Relaxed structures: P63/mmc V2AlC(0001) on P6222 NbGe2(0001)

3 cells of V2AlC(0001) on 1 of NbGe2(0001), with [01-10] along [11-20]; the film is strained by −0.6% and −0.6% in the plane and +0.4% along its normal. The learned potential PET-MAD placed the film on the substrate, for up to three pairs of terminations. DFT then relaxed up to 6 Å on each side of the interface, with the rest of the substrate held and the rest of the film rigid, and the same atoms of each slab alone.

The interface (6 Al, 6 C, 12 Ge, 6 Nb and 12 V atoms), relaxed in r2SCAN+rVV10:
42
Lattice="4.9569 0 0 -2.4785 4.2928 0 0 0 38.4" pbc="T T F"
Ge 0.006 1.468 6.925
Ge 2.458 2.823 6.917
Nb 2.479 0 7.149
Ge -1.288 3.57 9.246
Ge 3.76 0.718 9.253
Nb 1.235 2.145 9.3
Ge 1.214 0.701 11.517
Nb -1.239 2.146 11.517
Ge 1.265 3.592 11.517
Ge 0.006 1.415 13.786
Ge 2.476 2.873 13.783
Nb -0.002 4.287 13.78
Ge 3.754 0.691 16.018
Ge -1.27 3.607 16.021
Nb 1.251 2.146 16.07
Nb 3.681 2.15 18.207
Ge 1.224 0.761 18.408
Ge 1.201 3.54 18.408
V 2.818 3.578 20.449
V 2.818 0.715 20.456
V 0.327 2.148 20.503
C 4.471 0.706 21.601
C 1.991 2.146 21.6
C -0.487 3.586 21.604
V 1.167 0.713 22.733
V 3.64 2.147 22.71
V 1.17 3.578 22.733
Al 2.816 0.711 24.883
Al 0.337 2.142 24.883
Al 2.816 3.573 24.883
V 1.163 0.711 27.035
V 3.642 2.142 27.035
V 1.163 3.573 27.035
C 4.468 0.712 28.176
C 1.99 2.143 28.176
C -0.489 3.574 28.176
V 2.817 0.711 29.304
V 0.339 2.142 29.304
V 2.817 3.573 29.304
Al 1.171 0.715 31.513
Al 3.65 2.146 31.513
Al 1.171 3.576 31.513

The strained slab of P63/mmc V2AlC(0001) alone (6 Al, 6 C and 12 V atoms), relaxed in r2SCAN+rVV10:
24
Lattice="4.9569 0 0 -2.4785 4.2928 0 0 0 25.6" pbc="T T F"
V 2.808 0.708 7.291
V 0.329 2.139 7.291
V 2.807 3.57 7.291
C 4.463 0.712 8.343
C 1.984 2.143 8.342
C -0.494 3.574 8.342
V 1.161 0.717 9.499
V 3.639 2.148 9.499
V 1.16 3.579 9.499
Al 2.81 0.712 11.673
Al 0.331 2.143 11.673
Al 2.81 3.574 11.673
V 1.157 0.712 13.825
V 3.636 2.143 13.825
V 1.157 3.574 13.825
C 4.462 0.713 14.966
C 1.984 2.144 14.966
C -0.495 3.575 14.966
V 2.812 0.712 16.094
V 0.333 2.143 16.094
V 2.811 3.574 16.094
Al 1.165 0.716 18.303
Al 3.644 2.146 18.303
Al 1.165 3.577 18.303
